Relaxed structures from a DFT study of interstitial H near the interface of amorphous ZrO2 on amorphous Al2O3

They can include metastable forms and reference structures, such as a clean host or a free molecule. Learned potentials proposed many of the starting structures, and made any amorphous part.

A periodic cell (Al52HO158Zr40, net moment 1 μB), relaxed in HSE06:
251
Lattice="11 0 0 0 11 0 0 0 23.5601" pbc="T T T"
O 0.69 4.538 0.126
Zr 10.996 6.579 0.168
Zr 1.09 9.501 0.345
Zr 4.586 2.244 0.449
O 2.274 0.176 0.519
O 9.575 3.096 0.522
O 3.833 5.376 0.491
O 7.011 7.22 0.522
Zr 8.083 1.796 0.772
O 9.916 8.229 0.977
Zr 7.949 8.902 0.977
Zr 4.416 10.011 1.047
O 1.351 7.645 1.442
O 4.311 7.727 1.446
O 8.498 10.944 1.382
O 0.824 1.959 1.642
O 7.4 4.955 1.595
O 6.235 9.784 1.727
Zr 5.361 5.735 1.94
O 4.304 1.023 1.993
O 4.962 3.626 2.052
O 10.174 5.795 2.079
Zr 10.972 3.822 2.166
O 0.559 9.966 2.261
O 6.922 1.613 2.556
O 3.143 9.811 2.616
Zr 1.994 0.6 2.747
Zr 10.616 8.155 2.937
O 8.472 8.958 3.05
O 1.602 4.319 3.057
Zr 2.96 7.866 3.232
Zr 8.304 5.352 3.387
O 3.915 6.073 3.379
O 6.658 6.685 3.366
Zr 7.432 10.781 3.356
Zr 5.172 2.323 3.621
O 9.507 3.614 3.615
O 1.2 7.074 3.954
O 3.261 1.576 4.096
O 9.007 0.71 4.247
O 6.969 3.944 4.216
O 9.428 6.982 4.323
O 6.119 9.63 4.448
O 0.952 0.736 4.461
Zr 2.711 4.851 4.598
O 4.442 3.841 4.757
Zr 7.495 7.968 4.849
O 10.954 9.034 4.829
O 3.498 8.408 5.045
Zr 8.339 2.514 5.051
O 6.464 1.527 5.185
Zr 10.377 10.823 5.545
O 1.742 3.345 5.625
O 7.554 6.012 5.702
O 8.549 9.561 5.702
Zr 0.164 7.16 5.791
Zr 2.334 1.373 5.964
Zr 5.888 4.718 6.02
O 1.734 5.848 6.121
Zr 4.814 9.439 6.129
O 4.169 0.399 6.282
O 10.028 1.937 6.313
O 10.264 5.431 6.455
O 4.244 5.889 6.49
O 6.489 8.29 6.59
O 7.791 3.564 6.687
O 1.304 10.837 6.754
O 4.943 3.25 7.239
Zr 0.735 4.123 7.222
O 1.089 8.017 7.386
Zr 5.793 1.372 7.485
Zr 8.488 5.387 7.55
Zr 7.895 9.53 7.635
O 9.954 10.417 7.576
O 7.82 0.788 7.684
Zr 2.957 6.822 7.706
O 1.642 2.338 7.901
O 8.959 7.551 7.897
O 3.784 8.683 7.918
O 5.885 10.293 7.892
O 6.451 5.291 8.01
Zr 9.555 1.597 8.281
O 10.002 3.736 8.407
Zr 0.78 9.819 8.423
O 1.562 5.396 8.541
O 4.08 0.965 8.855
Zr 5.131 4.217 9.066
O 6.236 2.426 9.24
O 0.057 0.688 9.447
O 4.078 6.025 9.454
Zr 4.417 9.981 9.51
O 8.644 5.614 9.588
O 8.477 9.476 9.643
Zr 2.377 1.701 9.718
O 2.266 10.373 9.732
O 3.214 3.609 9.818
Zr 9.46 7.551 9.965
O 0.111 8.718 10.05
O 5.811 8.484 10.208
O 9.128 2.193 10.257
O 2.323 7.361 10.383
Zr 2.139 5.28 10.51
Zr 9.619 4.168 10.563
O 5.959 10.991 10.605
O 0.68 3.716 10.783
Zr 5.728 1.885 11.143
O 5.682 4.023 11.093
O 10.633 6.094 11.124
Zr 4.396 7.281 11.213
Zr 7.272 9.611 11.246
Zr 10.301 0.733 11.391
O 3.825 1.578 11.435
O 3.773 9.243 11.392
O 1.421 1.404 11.599
O 8.44 7.848 11.644
Zr 1.702 8.954 11.553
O 8.389 0.258 12.095
O 8.35 4.343 12.194
O 3.172 5.771 12.248
Al 6.609 4.793 12.315
O 6.195 6.503 12.27
Al 0.87 3.038 12.44
O 10.967 10.129 12.403
Al 2.817 1.186 12.857
O 10.426 2.1 12.889
Al 10.746 6.209 12.898
O 6.549 2.001 12.979
O 0.591 4.672 13.247
Al 7.547 7.322 13.151
O 1.076 7.408 13.155
O 6.94 9.071 13.209
O 2.172 10.48 13.387
O 2.223 2.802 13.577
Al 8.175 1.15 13.658
O 9.079 6.268 13.723
O 4.295 0.614 13.815
Al 2.727 6.551 13.802
O 6.646 4.535 14.077
O 3.575 8.151 14.099
Al 0.354 10.621 14.106
Al 8.433 4.453 14.215
Al 5.651 1.499 14.426
H 0.648 8.357 14.359
Al 3.614 10.007 14.428
O 8.63 2.69 14.525
O 9.584 0.205 14.603
O 4.402 5.814 14.666
O 6.971 0.386 14.838
Al 1.482 4.053 14.843
Al 6.832 9.6 14.886
O 6.766 7.333 14.954
O 0.407 9.058 15.045
O 0.818 1.07 15.131
Al 10.236 2.078 15.124
Al 4.882 7.484 15.186
Al 5.409 4.563 15.33
O 1.951 5.78 15.256
O 10.791 3.821 15.509
O 5.149 9.442 15.468
O 5.237 2.744 15.64
O 8.247 9.172 15.879
O 8.406 5.15 16.006
O 3.113 10.828 15.953
Al 8.187 7.323 16.116
Al 2.171 1.319 16.223
O 2.327 3.155 16.174
O 9.935 7.059 16.429
Al 9.145 10.697 16.394
Al 10.201 5.147 16.645
O 9.754 1.459 16.716
Al 0.042 8.406 16.678
O 4.241 7.298 16.836
Al 2.243 6.22 16.993
O 5.804 4.894 17.078
Al 4.306 10.284 17.203
Al 5.498 2.351 17.42
O 1.595 7.872 17.371
O 10.408 9.886 17.474
Al 7.579 4.723 17.568
O 0.677 5.486 17.555
O 5.347 0.652 17.669
O 7.199 2.899 17.671
O 7.303 7.098 17.668
O 8 0.126 17.781
O 2.467 1.524 17.93
Al 8.552 1.811 17.853
Al 2.469 3.36 17.969
Al 5.549 7.572 17.968
O 3.126 5.128 18.084
O 9.517 4.406 18.174
O 5.478 9.287 18.157
O 2.923 10.06 18.396
O 4.351 3.133 18.597
Al 4.826 4.945 18.634
Al 6.742 10.379 18.765
Al 2.064 8.657 18.874
O 1.088 3.529 19.138
Al 0.1 5.044 19.239
Al 10.59 10.43 19.233
O 7.545 5.168 19.319
O 5.205 6.566 19.335
Al 2.611 0.508 19.442
O 9.162 2.118 19.433
Al 7.961 7.029 19.433
O 7.59 8.948 19.567
O 0.784 0.624 19.692
O 9.673 6.901 19.658
O 0.516 8.991 19.671
Al 8.742 3.896 19.845
O 1.052 6.25 20.214
O 2.916 7.97 20.232
O 6.631 0.458 20.271
Al 0.885 2.285 20.374
O 2.647 2.005 20.474
O 5.241 4.433 20.453
O 9.395 10.781 20.486
Al 3.865 3.227 20.608
Al 10.945 7.594 20.584
Al 8.199 1.292 20.712
O 10.198 4.284 20.779
O 3.667 10.667 20.757
O 7.729 3.039 21.048
Al 2.619 6.336 21.04
Al 5.719 6.09 21.103
O 7.187 7.078 21.101
Al 7.181 8.816 21.271
Al 5.2 0.32 21.439
O 2.887 4.558 21.367
Al 3.903 8.933 21.371
O 4.962 2.244 21.619
O 5.593 9.419 21.655
Al 6.286 3.478 21.835
O 4.326 6.965 21.88
O 0.381 2.417 22.095
Al 9.494 10.615 22.236
O 0.076 8.094 22.286
O 8.449 1.015 22.463
O 6.411 5.101 22.509
O 8.316 9.324 22.528
Al 10.304 3.875 22.569
O 1.986 6.417 22.765
O 9.369 5.523 22.962
O 0.015 10.937 23.013
Al 2.465 4.568 23.144
O 3.126 8.912 23.071
O 5.039 0.363 23.223
Al 1.228 1.562 23.472
O 6.51 2.717 23.498
O 2.724 2.799 23.453
Al 7.705 5.698 23.538
Al 3.501 7.101 23.522

A periodic cell (Al52HO158Zr40, charge -1), relaxed in HSE06:
251
Lattice="11 0 0 0 11 0 0 0 23.5601" pbc="T T T"
Al 1.489 1.78 0.077
Zr 10.932 6.561 0.106
Al 3.24 7.195 0.084
O 0.716 4.525 0.201
Zr 4.729 2.256 0.461
O 7.063 7.188 0.54
Zr 1.112 9.544 0.519
O 2.258 0.252 0.609
O 3.694 5.501 0.587
O 9.655 2.996 0.671
Zr 8.154 1.718 0.811
O 10.064 8.254 1.069
Zr 8.002 8.862 1.085
Zr 4.486 9.997 1.067
O 1.609 7.589 1.264
O 4.354 7.805 1.441
O 8.568 10.886 1.442
O 7.382 4.967 1.641
O 0.988 2.07 1.781
O 6.297 9.783 1.781
Zr 5.335 5.826 1.899
O 4.353 1.073 2.015
O 5.009 3.681 2.011
O 10.147 5.842 2.153
Zr 0.006 3.891 2.264
O 6.942 1.596 2.548
O 0.677 9.883 2.468
O 3.242 9.871 2.65
Zr 2.104 0.646 2.834
Zr 10.623 8.073 3.087
O 8.486 8.939 3.137
O 1.58 4.412 3.213
Zr 2.961 7.929 3.25
Zr 8.273 5.354 3.417
O 3.931 6.154 3.393
O 6.649 6.725 3.394
Zr 7.439 10.791 3.459
Zr 5.214 2.403 3.611
O 9.499 3.644 3.663
O 1.237 7.133 3.936
O 9.079 0.757 4.201
O 3.331 1.612 4.161
O 6.948 3.922 4.236
O 9.395 6.977 4.42
O 1.003 0.787 4.521
O 6.079 9.594 4.477
O 4.444 3.926 4.723
Zr 2.722 5.017 4.707
Zr 7.477 7.971 4.887
O 10.88 8.984 5.009
O 6.51 1.454 5.124
Zr 8.364 2.518 5.054
O 3.475 8.456 5.102
Zr 10.408 10.86 5.543
O 1.877 3.427 5.737
O 7.538 5.996 5.703
O 8.463 9.712 5.659
Zr 2.352 1.418 6.024
Zr 5.859 4.777 6.007
Zr 10.922 7.188 6.107
O 1.626 5.961 6.218
Zr 4.794 9.465 6.16
O 4.157 0.428 6.318
O 10.015 1.942 6.317
O 10.25 5.214 6.35
O 4.169 5.928 6.453
O 7.749 3.51 6.713
O 6.525 8.339 6.665
O 1.286 10.881 6.804
O 4.921 3.299 7.221
Zr 0.78 4.16 7.285
Zr 5.756 1.442 7.492
Zr 8.536 5.296 7.543
O 1.129 8.11 7.491
Zr 7.827 9.726 7.589
O 9.917 10.484 7.584
O 7.785 0.842 7.701
Zr 2.89 6.906 7.745
O 9.392 7.356 7.652
O 1.598 2.32 7.943
O 5.84 10.384 7.913
O 6.473 5.336 7.977
O 3.8 8.748 7.979
Zr 9.555 1.635 8.296
O 10.014 3.756 8.434
Zr 0.721 9.899 8.479
O 1.639 5.415 8.602
O 4.028 1.06 8.88
Zr 5.182 4.258 9.052
O 6.203 2.448 9.245
O 4.165 6.075 9.4
O 8.408 9.314 9.501
Zr 4.342 10.112 9.526
O 10.961 0.722 9.554
O 8.638 5.63 9.57
Zr 2.276 1.809 9.798
O 2.207 10.478 9.766
O 3.344 3.633 9.888
Zr 9.44 7.492 9.999
O 5.824 8.608 10.135
O 0.086 8.693 10.056
O 8.993 2.233 10.187
O 2.336 7.37 10.296
O 0.895 3.6 10.485
O 5.877 0.052 10.639
Zr 9.689 4.113 10.617
Zr 2.221 5.293 10.595
Zr 4.509 7.345 10.999
Zr 5.617 1.961 11.149
O 5.754 4.102 11.075
O 10.639 6.081 11.1
Zr 7.289 9.699 11.19
O 3.677 9.175 11.388
Zr 10.204 0.934 11.517
O 3.734 1.541 11.495
Zr 1.589 8.961 11.56
O 8.407 7.932 11.655
O 1.334 1.419 11.753
O 8.243 0.387 11.949
O 8.356 4.641 12.166
O 3.521 5.981 12.156
O 6.164 6.669 12.183
O 10.307 2.876 12.291
Al 1.039 3.157 12.284
Al 6.625 4.974 12.274
O 10.979 10.138 12.26
O 1.341 4.879 12.624
Al 0.119 6.138 12.81
Al 2.761 1.154 12.948
O 6.44 2.082 12.976
O 1.28 7.465 12.966
O 6.768 9.266 13.149
Al 7.345 7.569 13.193
O 2.119 10.426 13.393
Al 8.084 1.313 13.564
O 2.259 2.81 13.579
Al 2.869 6.502 13.744
O 9.86 0.777 13.791
O 4.198 0.629 13.947
O 6.752 4.756 14.025
Al 0.326 10.661 14.042
Al 8.561 4.518 14.063
O 10.086 5.56 14.069
H 8.635 7.209 14.088
O 3.511 8.165 14.178
O 8.672 2.796 14.437
Al 5.597 1.518 14.473
Al 3.524 9.982 14.502
O 4.418 5.864 14.703
O 7.008 0.462 14.762
Al 1.748 3.879 14.949
Al 6.731 9.693 14.899
O 6.551 7.512 14.985
O 0.873 1.126 15.097
Al 10.27 2.088 15.061
O 1.996 5.693 15.147
Al 5.54 4.68 15.296
Al 4.792 7.566 15.269
O 0.035 3.678 15.384
O 10.762 9.663 15.367
O 5.292 2.913 15.498
O 5.065 9.537 15.525
O 8.153 9.234 15.828
O 8.481 5.214 15.941
Al 10.368 5.41 15.938
Al 8.15 7.374 15.979
O 2.898 10.639 16.027
O 2.566 3.025 16.229
Al 2.15 1.214 16.303
O 9.938 7.205 16.285
O 9.592 1.206 16.457
Al 9.273 10.425 16.526
Al 0.034 8.51 16.664
Al 2.275 6.238 16.928
O 4.205 7.35 16.921
O 5.898 4.873 17.069
O 5.14 0.817 17.211
O 0.634 5.507 17.238
Al 4.264 10.321 17.212
Al 5.488 2.472 17.269
O 1.581 7.904 17.324
O 7.242 2.82 17.506
Al 7.777 4.603 17.5
O 7.305 7.174 17.62
Al 8.499 1.643 17.74
O 10.342 9.752 17.797
O 7.97 10.969 17.811
O 2.359 1.471 18.011
Al 2.54 3.298 18.017
O 3.15 5.133 18.029
Al 5.578 7.643 17.998
O 9.546 4.22 18.169
O 5.501 9.385 18.209
O 2.919 10.076 18.495
O 4.385 3.141 18.586
Al 4.889 4.964 18.604
Al 0.054 5.047 18.861
Al 2.054 8.645 18.877
Al 6.909 10.175 18.924
O 1.091 3.57 19.044
O 7.571 5.048 19.243
O 9.085 1.946 19.337
O 5.275 6.577 19.349
Al 7.923 6.859 19.395
Al 10.623 10.38 19.442
O 9.673 6.674 19.46
Al 2.524 0.526 19.556
O 7.609 8.747 19.693
Al 8.818 3.745 19.792
O 0.564 8.926 19.822
O 0.712 0.675 19.863
O 1.061 6.164 19.994
O 2.943 7.921 20.192
O 6.616 0.38 20.274
Al 0.784 2.456 20.448
Al 10.878 7.411 20.44
O 2.599 2.093 20.481
O 5.255 4.433 20.462
O 9.291 10.664 20.529
Al 3.881 3.233 20.632
Al 8.185 1.224 20.707
O 3.627 10.675 20.843
O 10.294 3.849 20.852
O 7.724 2.976 20.992
Al 2.564 6.307 20.968
Al 5.625 6.07 21.189
O 7.21 6.883 21.17
O 2.903 4.566 21.38
Al 7.143 8.615 21.391
Al 3.864 8.886 21.399
Al 5.2 0.262 21.451
O 4.98 2.226 21.633
O 5.573 9.342 21.636
Al 6.316 3.452 21.813
O 4.253 6.976 21.944
O 10.659 7.718 22.129
O 0.505 2.321 22.291
Al 9.402 10.491 22.265
O 8.488 0.983 22.476
O 6.283 5.037 22.618
O 1.872 6.42 22.642
O 8.207 9.26 22.627
Al 10.337 3.727 22.685
O 9.335 5.322 22.999
O 10.938 10.547 22.971
O 3.082 8.978 23.085
O 5.112 0.338 23.242
Al 2.473 4.641 23.152
O 6.627 2.681 23.477
O 2.887 2.909 23.506
Al 7.678 5.623 23.544

A periodic cell (Al52O158Zr40), relaxed in r2SCAN:
250
Lattice="11 0 0 0 11 0 0 0 23.5601" pbc="T T T"
O 0.686 4.527 0.105
Zr 0.001 6.566 0.158
Zr 1.088 9.485 0.329
Zr 4.578 2.256 0.443
O 2.286 0.163 0.506
O 9.572 3.104 0.508
O 3.821 5.364 0.483
O 6.979 7.196 0.557
Zr 8.076 1.803 0.788
O 9.914 8.225 0.974
Zr 7.94 8.891 0.991
Zr 4.405 10.006 1.026
O 4.307 7.731 1.43
O 8.495 10.934 1.395
O 1.368 7.622 1.451
O 0.803 1.935 1.625
O 7.418 4.931 1.599
O 6.221 9.777 1.748
Zr 5.369 5.748 1.92
O 4.297 1.033 1.995
O 4.963 3.643 2.05
Zr 10.961 3.8 2.147
O 10.175 5.801 2.09
O 0.568 9.942 2.265
O 6.922 1.623 2.574
O 3.163 9.817 2.634
Zr 1.992 0.595 2.744
Zr 10.605 8.116 2.934
O 1.628 4.299 2.989
O 8.464 8.937 3.071
Zr 2.94 7.865 3.225
Zr 8.299 5.328 3.403
O 3.919 6.09 3.377
O 6.647 6.664 3.388
Zr 7.391 10.769 3.366
Zr 5.156 2.344 3.625
O 9.501 3.58 3.614
O 1.2 6.99 3.965
O 3.248 1.592 4.099
O 6.947 3.923 4.239
O 8.989 0.661 4.271
O 9.424 6.956 4.344
O 0.942 0.724 4.465
O 6.096 9.597 4.475
Zr 2.659 4.879 4.567
O 4.401 3.867 4.761
O 10.985 9.013 4.817
Zr 7.481 7.938 4.882
Zr 8.325 2.484 5.057
O 3.432 8.4 5.078
O 6.437 1.486 5.176
Zr 10.382 10.79 5.55
O 1.684 3.355 5.581
O 7.551 5.979 5.738
O 8.572 9.487 5.744
Zr 0.14 7.137 5.8
Zr 2.325 1.391 5.968
Zr 5.844 4.748 6.036
Zr 4.775 9.415 6.145
O 1.722 5.844 6.162
O 4.165 0.387 6.269
O 10.058 1.942 6.289
O 10.234 5.41 6.467
O 4.244 5.939 6.526
O 6.455 8.264 6.631
O 7.78 3.484 6.735
O 1.327 10.823 6.77
O 4.89 3.225 7.225
Zr 0.729 4.116 7.229
Zr 5.773 1.349 7.439
O 1.033 8.01 7.423
O 7.8 0.739 7.59
Zr 8.476 5.315 7.61
O 9.962 10.41 7.599
Zr 7.869 9.501 7.67
Zr 2.908 6.844 7.755
O 1.681 2.358 7.877
O 5.848 10.285 7.948
O 6.434 5.251 8.041
O 8.92 7.511 7.951
O 3.721 8.724 7.961
Zr 9.512 1.592 8.232
O 10.003 3.717 8.42
Zr 0.796 9.824 8.44
O 1.57 5.388 8.578
O 4.014 0.946 8.848
Zr 5.086 4.157 9.068
O 6.198 2.366 9.242
O 0.083 0.766 9.421
O 4.136 6.033 9.442
Zr 4.366 10.002 9.545
Zr 2.324 1.74 9.744
O 8.63 5.548 9.657
O 8.506 9.517 9.666
O 2.237 10.376 9.831
O 3.181 3.646 9.868
Zr 9.46 7.505 9.98
O 0.081 8.757 10.104
O 8.977 2.141 10.169
O 5.867 8.459 10.17
O 2.289 7.38 10.259
Zr 9.6 4.05 10.634
Zr 2.044 5.339 10.572
O 0.701 3.681 10.707
O 5.884 10.941 10.7
O 5.671 4.02 11.1
O 10.686 6.072 11.099
Zr 4.562 7.208 11.085
Zr 5.726 1.873 11.171
Zr 10.264 0.756 11.34
Zr 7.319 9.647 11.281
O 3.801 1.576 11.426
O 3.732 9.049 11.439
Zr 1.616 8.94 11.589
O 1.38 1.393 11.65
O 8.457 7.85 11.66
O 8.346 0.296 12.11
O 8.33 4.357 12.231
O 3.286 5.886 12.198
O 6.235 6.503 12.248
Al 6.597 4.773 12.339
Al 0.874 3.055 12.394
O 10.947 10.16 12.379
O 10.253 2.362 12.541
Al 2.798 1.18 12.859
Al 10.79 6.254 12.885
O 6.546 2.068 13.006
O 1.189 7.398 12.96
O 0.675 4.719 13.179
Al 7.576 7.327 13.178
O 6.952 9.074 13.229
O 2.18 10.448 13.338
O 2.241 2.839 13.532
Al 8.175 1.206 13.684
O 9.131 6.282 13.716
O 4.291 0.614 13.795
Al 2.776 6.575 13.794
O 6.66 4.556 14.102
O 3.595 8.161 14.113
Al 0.348 10.569 14.128
Al 8.456 4.48 14.226
Al 5.626 1.518 14.429
Al 3.601 9.994 14.418
O 8.683 2.723 14.55
O 9.582 0.317 14.578
O 4.413 5.82 14.654
O 6.956 0.425 14.83
Al 1.516 4.076 14.813
Al 6.843 9.651 14.898
O 0.84 1.152 15.025
O 6.789 7.307 14.952
Al 10.249 2.099 15.225
O 1.96 5.81 15.226
Al 4.91 7.495 15.186
O 0.294 9.236 15.175
Al 5.413 4.574 15.342
O 10.819 3.857 15.476
O 5.164 9.453 15.48
O 5.222 2.759 15.643
O 8.261 9.188 15.859
O 3.11 10.842 15.932
O 8.426 5.157 16.001
O 2.346 3.172 16.148
Al 8.21 7.351 16.129
Al 2.164 1.33 16.197
Al 9.245 10.646 16.402
O 9.947 7.061 16.459
Al 10.224 5.186 16.636
Al 0.07 8.434 16.646
O 9.858 1.429 16.793
O 4.254 7.297 16.83
Al 2.269 6.244 16.979
O 5.827 4.897 17.082
Al 4.306 10.289 17.19
Al 5.512 2.353 17.417
O 1.608 7.87 17.385
O 0.716 5.474 17.538
O 7.226 2.887 17.642
Al 7.608 4.71 17.555
O 10.367 9.831 17.596
O 8 0.119 17.733
O 5.347 0.657 17.655
O 7.307 7.127 17.669
O 2.456 1.536 17.911
Al 8.571 1.782 17.852
Al 2.472 3.375 17.947
Al 5.553 7.584 17.974
O 3.151 5.135 18.069
O 9.544 4.41 18.163
O 5.474 9.296 18.169
O 2.926 10.072 18.383
O 4.365 3.131 18.599
Al 4.848 4.949 18.634
Al 6.757 10.384 18.749
Al 2.075 8.663 18.873
O 1.104 3.533 19.133
Al 0.12 5.048 19.221
O 7.563 5.17 19.304
O 5.221 6.569 19.339
Al 10.602 10.412 19.284
Al 2.614 0.514 19.429
O 9.157 2.121 19.436
Al 7.975 7.042 19.424
O 7.6 8.96 19.571
O 0.79 0.628 19.698
O 9.686 6.917 19.656
O 0.571 9.008 19.745
Al 8.758 3.903 19.841
O 1.066 6.251 20.204
O 2.958 7.957 20.203
O 6.64 0.472 20.256
Al 0.894 2.287 20.367
O 5.267 4.431 20.449
O 2.658 2.003 20.472
O 9.396 10.79 20.516
Al 3.884 3.22 20.585
Al 10.961 7.594 20.588
Al 8.204 1.301 20.724
O 3.679 10.666 20.749
O 10.214 4.301 20.767
Al 2.638 6.331 21.016
O 7.761 3.06 21.076
Al 5.731 6.094 21.104
O 7.205 7.075 21.104
O 2.904 4.55 21.348
Al 7.191 8.815 21.273
Al 5.212 0.326 21.432
Al 3.916 8.931 21.355
O 4.978 2.242 21.609
O 5.604 9.42 21.666
Al 6.294 3.484 21.836
O 4.34 6.963 21.882
O 0.367 2.41 22.08
O 0.08 8.101 22.296
Al 9.481 10.617 22.263
O 8.42 1.006 22.479
Al 10.297 3.871 22.547
O 6.401 5.106 22.523
O 8.321 9.308 22.542
O 1.988 6.412 22.741
O 9.362 5.526 22.953
O 0.007 10.954 23.03
Al 2.46 4.558 23.124
O 3.117 8.903 23.05
O 5.062 0.371 23.223
O 2.704 2.786 23.437
Al 1.217 1.539 23.452
O 6.51 2.735 23.505
Al 7.705 5.69 23.544
Al 3.498 7.092 23.509
